Relaxed point defects in MgZnSeS (P3m1)

Each is one defect in a periodic cell, named by the atoms that it adds and removes. Nearby atoms may have rearranged, and its site needn't be the most stable one. Unless it was free, the lattice is the bulk crystal's, which may come from another functional.

Ti in place of one Zn atom (Mg12S12Se12TiZn11, atomic moments summing to 1.6 μB), loosely relaxed in r2SCAN:
48
Lattice="8.0343 0 -6.5249 -4.0172 6.9579 -6.5249 4.0172 6.9579 6.5249" pbc="T T T"
Se 6.027 3.465 -9.126
Se 4.018 6.839 -9.08
Se 0.004 6.97 -9.118
Se 6.148 10.507 -9.077
Mg 6.006 3.483 -6.545
Mg 4.009 6.932 -6.503
Mg -0.009 6.952 -6.527
Mg 8.029 6.951 -6.53
Mg 6.039 10.441 -6.5
S 8.03 2.315 -5.875
S 4.005 2.316 -5.787
S -2.015 5.786 -5.781
S 1.992 5.787 -5.766
S 6.026 5.793 -5.762
S -0.008 9.266 -5.76
S 4.011 9.271 -5.797
S 8.04 9.267 -5.766
S 6.016 12.759 -5.763
Zn 4.02 9.283 -3.453
Zn 3.974 2.325 -3.45
Ti 8.045 2.328 -3.405
Zn -1.989 5.767 -3.443
Zn 2.001 5.805 -3.427
Zn 6.005 5.842 -3.422
Zn 0.055 9.278 -3.42
Zn 8.041 9.274 -3.428
Zn 6.003 12.724 -3.424
Se 1.993 3.491 -2.602
Se 5.916 3.542 -2.559
Se -0.005 6.957 -2.594
Se 3.996 6.982 -2.597
Se 8.042 6.956 -2.6
Se 6.022 10.413 -2.598
Se 2.043 10.456 -2.599
Mg 2.021 3.481 -0.021
Mg 6.004 3.484 0.019
Mg 4.015 6.96 -0.008
Mg 8.03 6.955 -0.011
Mg 2.008 10.427 -0.009
Mg 6.012 10.431 -0.008
Mg -0.006 13.894 -0.023
S 2.008 5.796 0.738
S 6.023 5.805 0.753
S 4.011 9.272 0.757
Zn 2.037 5.836 3.075
Zn 6.042 5.815 3.09
Zn 4.018 9.282 3.097
Se 4.038 6.972 3.919

Ti in place of one Zn atom (Mg12S12Se12TiZn11, charge -2), relaxed in r2SCAN:
48
Lattice="8.0343 0 -6.5249 -4.0172 6.9579 -6.5249 4.0172 6.9579 6.5249" pbc="T T T"
Mg 4.148 7.05 -12.762
Ti 4.134 8.905 -10.235
Se 6.007 3.574 -9.273
Se -0.024 6.934 -9.195
Se 6.068 10.378 -9.17
Se 3.804 6.835 -8.842
Mg 5.883 3.606 -6.759
Mg 0.075 6.909 -6.617
Mg 2.065 10.407 -6.585
Mg 6.088 10.426 -6.578
Mg 3.963 6.972 -6.358
S 7.916 2.543 -6.047
S -1.865 5.678 -5.991
S 4.021 2.312 -5.797
S 0.09 9.231 -5.789
S 8.037 9.202 -5.772
S 1.996 5.726 -5.675
S 6.003 5.824 -5.732
S 4.071 9.314 -5.727
S 6.076 12.726 -5.748
Zn -2.146 7.164 -4.077
Zn 4.063 2.332 -3.44
Zn 6.061 5.714 -3.404
Zn 0.056 9.212 -3.401
Zn 4.045 9.252 -3.39
Zn 8.113 9.253 -3.402
Zn 5.999 12.671 -3.408
Zn 1.973 5.751 -3.334
Se 2.037 3.422 -2.566
Se 6.116 3.395 -2.638
Se -0.005 6.903 -2.569
Se 4.047 6.908 -2.58
Se 8.035 6.923 -2.557
Se 2.06 10.397 -2.573
Se 6.039 10.358 -2.552
Mg 2.074 3.444 0.032
Mg 0.009 6.889 -0.016
Mg 4.045 6.885 0.011
Mg 8.076 6.925 0.04
Mg 2.055 10.318 0.037
Mg 5.993 10.389 0.035
S 6.052 5.746 0.777
S 2.038 5.77 0.813
S 4.053 9.161 0.818
Zn 5.975 5.768 3.15
Zn 2.045 5.775 3.186
Zn 3.944 9.24 3.215
Se 4.021 6.925 4.061

Ti in place of one Zn atom (Mg12S12Se12TiZn11, charge -4, atomic moments summing to 1.5 μB), loosely relaxed in r2SCAN:
48
Lattice="8.0343 0 -6.5249 -4.0172 6.9579 -6.5249 4.0172 6.9579 6.5249" pbc="T T T"
Ti 4.59 9.213 -10.253
Zn 2.06 5.9 -9.79
Se 5.99 3.599 -9.237
Se -0.104 6.888 -9.237
Se 3.833 7.088 -8.774
Se 5.163 10.938 -8.355
Mg 2.466 10.359 -6.926
Mg 5.922 3.499 -6.705
Mg 0.184 6.89 -6.676
Mg 4.001 6.951 -6.322
Mg -3.737 7.054 -6.3
S 0.419 9.205 -6.18
S 8 2.482 -6.142
Mg 6.124 10.5 -6.141
S -1.766 5.64 -5.992
S 4.002 2.172 -5.903
S 6.031 5.778 -5.774
S 2.057 5.642 -5.673
S 8.1 9.196 -5.746
S 6.246 12.87 -5.582
S 4.143 9.222 -5.522
Zn -2.02 7.068 -3.983
Zn -0.756 9.35 -3.868
Zn 3.982 2.271 -3.544
Zn 1.953 12.574 -3.457
Zn 6.03 5.741 -3.432
Zn 8.057 9.367 -3.39
Zn 1.961 5.672 -3.31
Zn 9.998 5.74 -3.28
Zn 3.871 9.262 -3.239
Se 6.035 3.376 -2.931
Se 2.016 3.348 -2.556
Se 7.954 7.08 -2.631
Se 1.78 10.306 -2.63
Se 0.098 6.921 -2.534
Se 4.024 6.869 -2.514
Se 5.966 10.467 -2.543
Mg 8.18 6.737 -0.079
Mg 2.062 10.307 -0.088
Mg 0.034 6.862 -0.028
Mg 6.012 10.323 0.025
Mg 4.075 6.798 0.067
Mg 2.242 3.316 0.188
S 6.122 5.646 0.691
S 4.036 9.124 0.791
S 2.037 5.724 0.863
Zn 3.908 9.226 3.209
Se 4.016 6.875 3.997

Ti in place of one Zn atom (Mg12S12Se12TiZn11, charge -3, atomic moments summing to 0.9 μB), loosely relaxed in r2SCAN:
48
Lattice="8.0343 0 -6.5249 -4.0172 6.9579 -6.5249 4.0172 6.9579 6.5249" pbc="T T T"
Ti 4.537 9.171 -10.174
Zn 2.01 5.866 -9.807
Se 6.048 3.591 -9.198
Se -0.101 6.905 -9.206
Se 3.896 6.963 -8.839
Se 5.398 10.885 -8.465
Mg 2.356 10.377 -6.813
Mg 5.979 3.485 -6.673
Mg 0.132 6.894 -6.641
Mg -3.828 6.952 -6.512
Mg 4.026 6.934 -6.347
S 8.016 2.351 -6.065
S 0.33 9.216 -6.117
Mg 6.121 10.479 -6.145
S -1.848 5.691 -5.922
S 4.02 2.238 -5.847
S 6.057 5.763 -5.757
S 2.044 5.681 -5.698
S 8.11 9.205 -5.71
S 4.115 9.219 -5.57
S 6.191 12.857 -5.605
Zn -2.045 7.013 -3.908
Zn -0.853 9.244 -3.913
Zn 4.012 2.295 -3.487
Zn 1.978 12.568 -3.46
Zn 6.074 5.73 -3.418
Zn 8.106 9.37 -3.357
Zn 1.964 5.709 -3.334
Zn 9.996 5.805 -3.332
Zn 3.863 9.249 -3.266
Se 6.097 3.36 -2.839
Se 2.029 3.387 -2.556
Se 7.976 7.073 -2.593
Se 1.788 10.318 -2.624
Se 5.971 10.446 -2.568
Se 4.045 6.861 -2.537
Se 0.107 6.954 -2.532
Mg 2.044 10.341 -0.08
Mg 4.064 6.83 0.048
Mg 8.15 6.838 -0.032
Mg 0.036 6.891 -0.025
Mg 6.026 10.355 0.005
Mg 2.183 3.347 0.133
S 6.12 5.683 0.695
S 2.032 5.722 0.835
S 4.037 9.164 0.757
Zn 3.952 9.263 3.154
Se 4.034 6.901 3.91

Ti in place of one Zn atom (Mg12S12Se12TiZn11, charge -1, atomic moments summing to 2.1 μB), loosely relaxed in r2SCAN:
48
Lattice="8.0343 0 -6.5249 -4.0172 6.9579 -6.5249 4.0172 6.9579 6.5249" pbc="T T T"
Se 6.05 3.418 -9.112
Se 4.048 6.834 -9.084
Se 0.038 6.974 -9.138
Se 6.111 10.458 -9.099
Mg 6.034 3.47 -6.53
Mg 4.003 6.934 -6.526
Mg -0.017 6.959 -6.547
Mg 6.04 10.438 -6.544
S 4.003 2.323 -5.787
S 8.033 2.308 -5.833
S -2.009 5.782 -5.784
S 1.983 5.794 -5.764
S 6.021 5.795 -5.767
S -0.014 9.263 -5.764
S 4.012 9.277 -5.809
S 8.038 9.26 -5.773
S 6.026 12.754 -5.783
Zn 4.028 9.315 -3.458
Zn 3.97 2.342 -3.443
Zn -1.996 5.728 -3.439
Zn 2 5.816 -3.417
Zn 6.001 5.861 -3.422
Zn 0.041 9.288 -3.417
Zn 8.056 9.267 -3.427
Zn 6.054 12.73 -3.439
Ti 7.927 2.353 -3.33
Se 1.988 3.5 -2.597
Se -0.019 6.953 -2.601
Se 3.992 7.012 -2.607
Se 8.05 6.951 -2.601
Se 6.044 10.42 -2.601
Se 2.049 10.467 -2.597
Se 5.846 3.602 -2.524
Mg 1.999 3.465 -0.006
Mg 5.994 3.488 0.022
Mg -0.004 6.942 -0.017
Mg 4.007 6.95 -0.02
Mg 8.038 6.96 -0.016
Mg 2.009 10.427 -0.015
Mg 6.011 10.439 -0.015
S 2.006 5.792 0.748
S 6.026 5.816 0.749
S 4.013 9.266 0.745
Zn 2.054 5.79 3.104
Zn 6.065 5.82 3.092
Zn 4.039 9.26 3.095
Se 4.055 6.956 3.925
Mg 4.027 6.96 6.509

Ti in place of one Zn atom (Mg12S12Se12TiZn11, charge +1, atomic moments summing to 0.9 μB), loosely relaxed in r2SCAN:
48
Lattice="8.0343 0 -6.5249 -4.0172 6.9579 -6.5249 4.0172 6.9579 6.5249" pbc="T T T"
Se 6.035 3.467 -9.113
Se 4.051 6.905 -9.124
Se -0.013 6.959 -9.116
Se 6.074 10.46 -9.068
Mg 5.974 3.49 -6.543
Mg 0 6.941 -6.526
Mg 4.005 6.948 -6.488
Mg 1.998 10.437 -6.496
Mg 6.034 10.437 -6.46
S 4.001 2.313 -5.773
S 8.011 2.307 -5.767
S -2.011 5.79 -5.775
S 2.004 5.781 -5.775
S 6.028 5.798 -5.789
S -0.008 9.264 -5.78
S 4.01 9.274 -5.781
S 8.042 9.274 -5.771
S 6.008 12.766 -5.773
Zn 3.964 2.292 -3.451
Zn -1.939 5.754 -3.452
Zn 6.025 5.882 -3.462
Zn 0.056 9.252 -3.452
Zn 5.97 12.747 -3.45
Ti 8.045 2.324 -3.383
Zn 2.027 5.787 -3.44
Zn 4.013 9.288 -3.431
Zn 8.038 9.3 -3.438
Se 2.009 3.476 -2.585
Se 5.994 3.535 -2.613
Se 0.017 6.955 -2.6
Se 4.012 6.97 -2.601
Se 8.043 6.973 -2.603
Se 2.01 10.446 -2.599
Se 6.026 10.452 -2.606
Mg 2.026 3.491 -0.005
Mg 0.003 6.963 -0.009
Mg 4.012 6.963 -0.009
Mg 8.015 6.957 -0.014
Mg 2.012 10.429 -0.006
Mg 6.009 10.427 -0.011
Mg -0.007 13.866 -0.017
S 6.015 5.797 0.745
S 2.005 5.797 0.751
S 4.011 9.271 0.76
Zn 6.018 5.797 3.079
Zn 2.02 5.857 3.073
Zn 4.021 9.273 3.091
Se 4.024 6.96 3.935

Ti in place of one Zn atom (Mg24S24Se24TiZn23, charge +2), loosely relaxed in r2SCAN:
96
Lattice="0 0 13.0497 12.0515 6.9579 0 0 13.9159 0" pbc="T T T"
S 2.001 5.811 0.733
S 6.018 5.794 0.735
S 10.028 5.797 0.732
S 0 9.285 0.733
S 8.025 9.265 0.735
S 2.024 12.755 0.734
S 6.032 12.753 0.734
S 10.05 12.77 0.731
S 4.022 16.223 0.734
S 4.017 9.277 0.757
S 12.05 9.278 0.814
S 8.034 16.235 0.751
Zn 9.919 5.737 3.039
Zn 1.994 5.944 3.039
Zn 7.913 9.201 3.042
Zn 2.138 12.696 3.04
Zn 10.059 12.903 3.037
Zn 4.135 16.157 3.041
Zn 5.999 5.783 3.056
Zn 0.003 9.314 3.054
Zn 4.022 9.28 3.085
Ti 12.049 9.274 3.129
Zn 6.056 12.745 3.055
Zn 8.035 16.235 3.076
Se 0.003 0.021 3.894
Se 1.985 3.467 3.895
Se 6.024 3.479 3.935
Se 8.006 6.94 3.946
Se 0 7 3.949
Se 4.016 6.955 3.936
Se 2.01 10.442 3.937
Se 6.028 10.444 3.938
Se 10.061 10.43 3.889
Se 4.05 13.899 3.948
Se 8.039 13.915 3.936
Se 10.046 17.396 3.935
Mg 4.02 6.961 6.537
Mg 2.011 10.433 6.54
Mg 6.02 10.437 6.539
Mg 8.031 13.919 6.538
Mg 6.029 17.395 6.536
Mg 10.041 17.391 6.537
Mg 2.012 3.48 6.597
Mg -0.001 6.969 6.552
Mg 8.024 6.951 6.55
Mg 10.037 10.439 6.592
Mg -0.001 13.909 6.595
Mg 4.027 13.91 6.552
S 4.017 2.319 7.267
S 2.008 5.799 7.265
S 6.019 5.793 7.275
S 10.042 5.798 7.267
S -0.001 9.284 7.274
S 4.017 9.276 7.276
S 8.033 9.276 7.265
S 12.049 9.276 7.272
S 2.009 12.756 7.268
S 6.031 12.752 7.275
S 10.043 12.756 7.266
S 8.033 16.235 7.273
Zn 0 2.318 9.626
Zn 2.01 5.811 9.613
Zn 6.019 5.789 9.616
Zn 0 9.29 9.613
Zn 4.023 9.28 9.618
Zn 8.024 9.276 9.613
Zn 6.033 12.749 9.615
Zn 2.016 12.751 9.617
Zn 10.045 12.767 9.615
Zn 4.029 16.236 9.616
Zn 8.033 16.236 9.613
Zn 10.038 19.71 9.616
Se 0.002 0.003 10.446
Se 2.007 3.48 10.441
Se 0.002 6.965 10.427
Se 4.017 6.958 10.441
Se 8.033 6.958 10.427
Se 2.013 10.44 10.442
Se 6.031 10.435 10.446
Se 10.047 10.436 10.442
Se 4.022 13.917 10.427
Se 8.039 13.916 10.44
Se 6.027 17.392 10.445
Se 10.042 17.398 10.441
Mg 2.075 3.518 13.005
Mg 8.015 6.947 12.999
Mg 0 6.98 12.998
Mg 4.024 6.97 13.021
Mg 2.016 10.424 13.021
Mg 6.011 10.437 13.024
Mg 9.974 10.475 13.006
Mg 0 13.838 13.012
Mg 4.036 13.905 12.998
Mg 8.027 13.928 13.018
Mg 6.039 17.395 13.023
Mg 10.036 17.382 13.02

Ti in place of one Zn atom (Mg12S12Se12TiZn11, charge +2), relaxed in HSE06:
48
Lattice="8.0343 0 -6.5249 -4.0172 6.9579 -6.5249 4.0172 6.9579 6.5249" pbc="T T T"
Se 6.035 3.468 -9.098
Se -0.026 6.958 -9.109
Se 4.024 6.996 -9.144
Se 5.994 10.421 -9.14
Mg 5.955 3.509 -6.536
Mg 0.005 6.932 -6.527
Mg 2.011 10.441 -6.459
Mg 4.004 6.959 -6.441
Mg 6.02 10.432 -6.437
S 4.001 2.32 -5.777
S -2.008 5.794 -5.774
S 2.009 5.779 -5.788
S 6.037 5.806 -5.799
S 0.001 9.262 -5.801
S 4.007 9.278 -5.773
S 8.034 9.281 -5.788
S 6.009 12.767 -5.792
S 8.03 2.318 -5.673
Zn 3.914 2.271 -3.467
Zn -1.872 5.737 -3.465
Zn 6.06 5.917 -3.478
Zn 0.103 9.235 -3.482
Zn 5.905 12.705 -3.469
Ti 8.043 2.313 -3.383
Zn 2.027 5.767 -3.449
Zn 3.991 9.279 -3.415
Zn 8.039 9.288 -3.449
Se 2.012 3.477 -2.556
Se 6.073 3.46 -2.62
Se 4.022 6.941 -2.602
Se 0.033 6.964 -2.593
Se 8.037 6.983 -2.571
Se 1.997 10.449 -2.578
Se 6.027 10.439 -2.605
Mg 2.065 3.52 0.005
Mg 0.007 6.976 -0.019
Mg 4.011 6.971 -0.013
Mg 8.006 6.961 0.009
Mg 2.014 10.428 0.011
Mg 6.006 10.429 -0.023
Mg 0.002 13.842 -0.022
S 1.999 5.808 0.745
S 6.007 5.796 0.731
S 4.016 9.276 0.752
Zn 6.011 5.777 3.068
Zn 1.985 5.919 3.055
Zn 4.039 9.284 3.079
Se 4.017 6.957 3.943

Ti in place of one Zn atom (Mg12S12Se12TiZn11, charge +1, atomic moments summing to 0.9 μB), relaxed in HSE06:
48
Lattice="8.0343 0 -6.5249 -4.0172 6.9579 -6.5249 4.0172 6.9579 6.5249" pbc="T T T"
Se 6.035 3.467 -9.11
Se 4.024 6.924 -9.1
Se -0.01 6.966 -9.111
Se 6.07 10.469 -9.104
Mg 5.984 3.49 -6.538
Mg -0.001 6.94 -6.526
Mg 4.009 6.944 -6.472
Mg 1.994 10.44 -6.498
Mg 6.028 10.434 -6.469
S 4 2.319 -5.783
S 8.028 2.309 -5.755
S -2.014 5.792 -5.777
S 2.003 5.778 -5.786
S 6.036 5.796 -5.785
S -0.007 9.266 -5.786
S 4.002 9.275 -5.795
S 8.036 9.269 -5.78
S 6.016 12.763 -5.778
Zn 3.947 2.307 -3.453
Zn 0.076 9.271 -3.454
Ti 8.049 2.323 -3.381
Zn -1.95 5.764 -3.444
Zn 2.021 5.779 -3.441
Zn 6.05 5.872 -3.449
Zn 3.997 9.284 -3.438
Zn 8.043 9.276 -3.436
Zn 5.975 12.741 -3.44
Se 2.003 3.483 -2.57
Se 5.992 3.504 -2.593
Se 0.018 6.964 -2.603
Se 4.015 6.959 -2.601
Se 8.041 6.972 -2.571
Se 2.02 10.449 -2.577
Se 6.024 10.436 -2.61
Mg 2.031 3.493 -0.002
Mg 0 6.963 -0.025
Mg 4.01 6.958 -0.012
Mg 8.018 6.955 0.01
Mg 2.01 10.427 0.01
Mg 6.008 10.427 -0.029
Mg -0.003 13.869 -0.03
S 1.997 5.798 0.739
S 6.014 5.794 0.74
S 4.015 9.27 0.742
Zn 6.027 5.785 3.082
Zn 1.996 5.875 3.066
Zn 4.037 9.288 3.079
Se 4.024 6.966 3.927

Ti in place of one Zn atom (Mg12S12Se12TiZn11, atomic moments summing to 1.7 μB), loosely relaxed in HSE06:
48
Lattice="8.0343 0 -6.5249 -4.0172 6.9579 -6.5249 4.0172 6.9579 6.5249" pbc="T T T"
Se 6.028 3.462 -9.126
Se 4.018 6.874 -9.068
Se 0.004 6.979 -9.119
Se 6.125 10.499 -9.073
Mg 6.01 3.48 -6.542
Mg 4.011 6.928 -6.497
Mg -0.011 6.95 -6.529
Mg 6.038 10.441 -6.503
S 8.026 2.307 -5.862
S 4.003 2.317 -5.784
S -2.023 5.793 -5.773
S 1.991 5.781 -5.775
S 6.03 5.791 -5.758
S -0.006 9.266 -5.769
S 4.006 9.272 -5.811
S 8.037 9.256 -5.776
S 6.023 12.761 -5.763
Zn 4.005 9.29 -3.46
Zn 3.976 2.345 -3.441
Ti 8.044 2.336 -3.395
Zn -2.008 5.779 -3.426
Zn 2.012 5.788 -3.43
Zn 6.021 5.829 -3.412
Zn 0.051 9.303 -3.426
Zn 8.044 9.253 -3.43
Zn 6.021 12.749 -3.419
Se 1.994 3.489 -2.586
Se 5.944 3.527 -2.562
Se 8.041 6.948 -2.584
Se 0.001 6.968 -2.609
Se 4.003 6.984 -2.599
Se 6.021 10.418 -2.613
Se 2.041 10.451 -2.583
Mg 2.013 3.473 -0.006
Mg 6.002 3.482 -0.001
Mg -0.009 6.946 -0.025
Mg 4.014 6.954 -0.007
Mg 8.032 6.952 0.001
Mg 2.006 10.429 0.006
Mg 6.014 10.429 -0.027
S 2 5.793 0.737
S 4.016 9.272 0.744
S 6.024 5.797 0.752
Zn 2.019 5.828 3.079
Zn 6.043 5.8 3.097
Zn 4.032 9.293 3.091
Se 4.034 6.973 3.908
Mg 4.008 6.939 6.484

Ti in place of one Zn atom (Mg12S12Se12TiZn11, charge -2), relaxed in HSE06:
48
Lattice="8.0343 0 -6.5249 -4.0172 6.9579 -6.5249 4.0172 6.9579 6.5249" pbc="T T T"
Ti 4.125 8.97 -10.213
Se 5.996 3.62 -9.282
Se -0.023 6.952 -9.193
Se 6.068 10.389 -9.107
Se 3.84 6.82 -8.837
Mg 5.872 3.599 -6.773
Mg 0.071 6.911 -6.623
Mg 2.067 10.395 -6.594
Mg 6.095 10.437 -6.539
Mg 3.97 6.968 -6.366
Mg -3.84 7.053 -6.288
S 7.873 2.511 -6.067
S -1.856 5.65 -6.011
S 4.012 2.31 -5.81
S 0.085 9.233 -5.803
S 8.031 9.185 -5.757
S 1.998 5.725 -5.703
S 6.006 5.818 -5.737
S 4.069 9.309 -5.726
S 6.118 12.754 -5.743
Zn -2.114 7.147 -4.075
Zn 4.027 2.345 -3.452
Zn 1.98 5.729 -3.366
Zn 6.079 5.749 -3.407
Zn 4.021 9.222 -3.382
Zn 0.051 9.253 -3.416
Zn 8.11 9.261 -3.382
Zn 6.017 12.703 -3.393
Se 6.093 3.41 -2.641
Se 0.016 6.929 -2.575
Se 4.042 6.892 -2.568
Se 2.047 10.395 -2.56
Se 6.018 10.358 -2.559
Se 2.02 3.42 -2.539
Se 8.055 6.924 -2.539
Mg 0.008 6.882 -0.024
Mg 4.043 6.875 0.025
Mg 2.046 10.29 0.05
Mg 5.988 10.385 0.02
Mg 2.03 3.406 0.072
Mg 8.095 6.921 0.052
S 2.03 5.75 0.804
S 6.067 5.736 0.76
S 4.053 9.156 0.815
Zn 5.995 5.756 3.138
Zn 2.053 5.749 3.187
Zn 3.919 9.262 3.225
Se 4.031 6.927 4.039

Ti in place of one Zn atom (Mg12S12Se12TiZn11, charge -4, atomic moments summing to 1.6 μB), relaxed in HSE06:
48
Lattice="8.0343 0 -6.5249 -4.0172 6.9579 -6.5249 4.0172 6.9579 6.5249" pbc="T T T"
Ti 4.539 9.217 -10.252
Zn 2.051 5.904 -9.807
Se 6.006 3.655 -9.227
Se -0.1 6.918 -9.24
Se 3.805 7.121 -8.765
Se 5.135 10.911 -8.342
Mg 2.456 10.345 -6.931
Mg 5.926 3.5 -6.696
Mg 0.181 6.888 -6.687
Mg 3.997 6.947 -6.317
Mg -3.714 7.044 -6.311
S 0.408 9.203 -6.178
S 7.997 2.468 -6.142
Mg 6.125 10.488 -6.13
S -1.753 5.615 -6.018
S 4.005 2.172 -5.896
S 6.039 5.783 -5.783
S 2.051 5.634 -5.692
S 8.109 9.194 -5.73
S 6.259 12.866 -5.6
S 4.133 9.218 -5.522
Zn -2.042 7.018 -3.958
Zn -0.785 9.375 -3.871
Zn 3.967 2.317 -3.523
Zn 6.062 5.765 -3.439
Zn 8.094 9.371 -3.358
Zn 1.972 12.588 -3.447
Zn 1.938 5.685 -3.339
Zn 3.861 9.237 -3.231
Se 6.05 3.385 -2.934
Se 7.995 7.068 -2.621
Se 1.764 10.298 -2.645
Se 5.966 10.459 -2.555
Se 2.004 3.373 -2.533
Se 4.023 6.851 -2.516
Se 0.091 6.962 -2.532
Mg 8.181 6.733 -0.071
Mg 2.064 10.287 -0.109
Mg 0.044 6.868 -0.03
Mg 6.01 10.31 0.01
Mg 4.081 6.794 0.068
Mg 2.231 3.317 0.192
S 6.124 5.633 0.689
S 4.033 9.12 0.79
S 2.043 5.718 0.852
Zn 2.004 5.675 3.247
Zn 3.905 9.257 3.22
Se 4.024 6.885 3.996

Ti in place of one Zn atom (Mg12S12Se12TiZn11, charge -3, atomic moments summing to 1 μB), relaxed in HSE06:
48
Lattice="8.0343 0 -6.5249 -4.0172 6.9579 -6.5249 4.0172 6.9579 6.5249" pbc="T T T"
Ti 4.504 9.185 -10.175
Zn 2.004 5.864 -9.819
Se 6.034 3.642 -9.193
Se -0.093 6.926 -9.2
Se 3.895 6.975 -8.851
Se 5.416 10.854 -8.46
Mg 2.345 10.368 -6.817
Mg 5.983 3.48 -6.671
Mg 0.119 6.896 -6.641
Mg -3.834 6.939 -6.538
Mg 4.021 6.929 -6.356
S 8.008 2.328 -6.072
S 0.326 9.217 -6.114
Mg 6.117 10.467 -6.134
S -1.859 5.685 -5.926
S 4.022 2.235 -5.846
S 6.058 5.765 -5.762
S 2.036 5.674 -5.72
S 8.112 9.196 -5.702
S 4.106 9.213 -5.577
S 6.193 12.848 -5.619
Zn -2.027 6.985 -3.884
Zn -0.858 9.276 -3.901
Zn 4.007 2.326 -3.476
Zn 1.994 12.588 -3.456
Zn 1.977 5.703 -3.36
Zn 6.092 5.767 -3.419
Zn 3.86 9.241 -3.265
Zn 8.118 9.367 -3.337
Se 6.118 3.379 -2.843
Se 8.011 7.06 -2.578
Se 1.781 10.32 -2.63
Se 5.967 10.439 -2.573
Se 2.02 3.393 -2.541
Se 4.047 6.862 -2.535
Se 0.128 6.975 -2.532
Mg 2.04 10.331 -0.083
Mg 8.148 6.828 -0.019
Mg 0.041 6.888 -0.03
Mg 6.02 10.341 -0.004
Mg 2.168 3.333 0.143
Mg 4.061 6.829 0.051
S 6.114 5.673 0.691
S 2.031 5.71 0.826
S 4.031 9.164 0.767
Zn 1.985 5.768 3.19
Zn 3.931 9.294 3.18
Se 4.04 6.913 3.899

Ti in place of one Zn atom (Mg12S12Se12TiZn11, charge -1, atomic moments summing to 2.1 μB), relaxed in HSE06:
48
Lattice="8.0343 0 -6.5249 -4.0172 6.9579 -6.5249 4.0172 6.9579 6.5249" pbc="T T T"
Se 6.037 3.425 -9.112
Se 4.06 6.917 -9.104
Se 0.048 6.972 -9.13
Se 6.101 10.43 -9.109
Mg 4.004 6.947 -6.56
Mg 6.035 10.433 -6.564
Mg 6.052 3.451 -6.523
Mg -0.007 6.951 -6.543
Mg 2.004 10.432 -6.495
S 4 2.315 -5.812
S 8.041 2.298 -5.805
S -2.002 5.78 -5.783
S 2 5.787 -5.783
S 6.024 5.793 -5.8
S 8.037 9.25 -5.788
S 0.002 9.255 -5.77
S 4.025 9.271 -5.791
S 6.042 12.749 -5.796
Zn 3.932 2.331 -3.465
Zn 6.032 5.879 -3.452
Zn 4.017 9.315 -3.451
Zn -2.015 5.751 -3.412
Zn 2.025 5.778 -3.428
Zn 8.048 9.24 -3.439
Zn 0.052 9.3 -3.424
Zn 6.104 12.774 -3.445
Ti 7.793 2.479 -3.278
Se 1.958 3.475 -2.58
Se 0.009 6.944 -2.607
Se 8.064 6.942 -2.584
Se 4.003 7.01 -2.6
Se 6.054 10.435 -2.617
Se 2.053 10.465 -2.563
Se 5.726 3.666 -2.484
Mg 0.022 0.009 -0.018
Mg 1.998 3.439 0.016
Mg 0.006 6.934 -0.033
Mg 4.021 6.929 -0.015
Mg 8.042 6.941 0.005
Mg 2.012 10.424 0.012
Mg 6.018 10.439 -0.047
S 2.011 5.778 0.74
S 4.025 9.256 0.725
S 6.035 5.801 0.768
Zn 2.044 5.752 3.104
Zn 6.074 5.811 3.125
Zn 4.026 9.27 3.076
Se 4.044 6.955 3.921
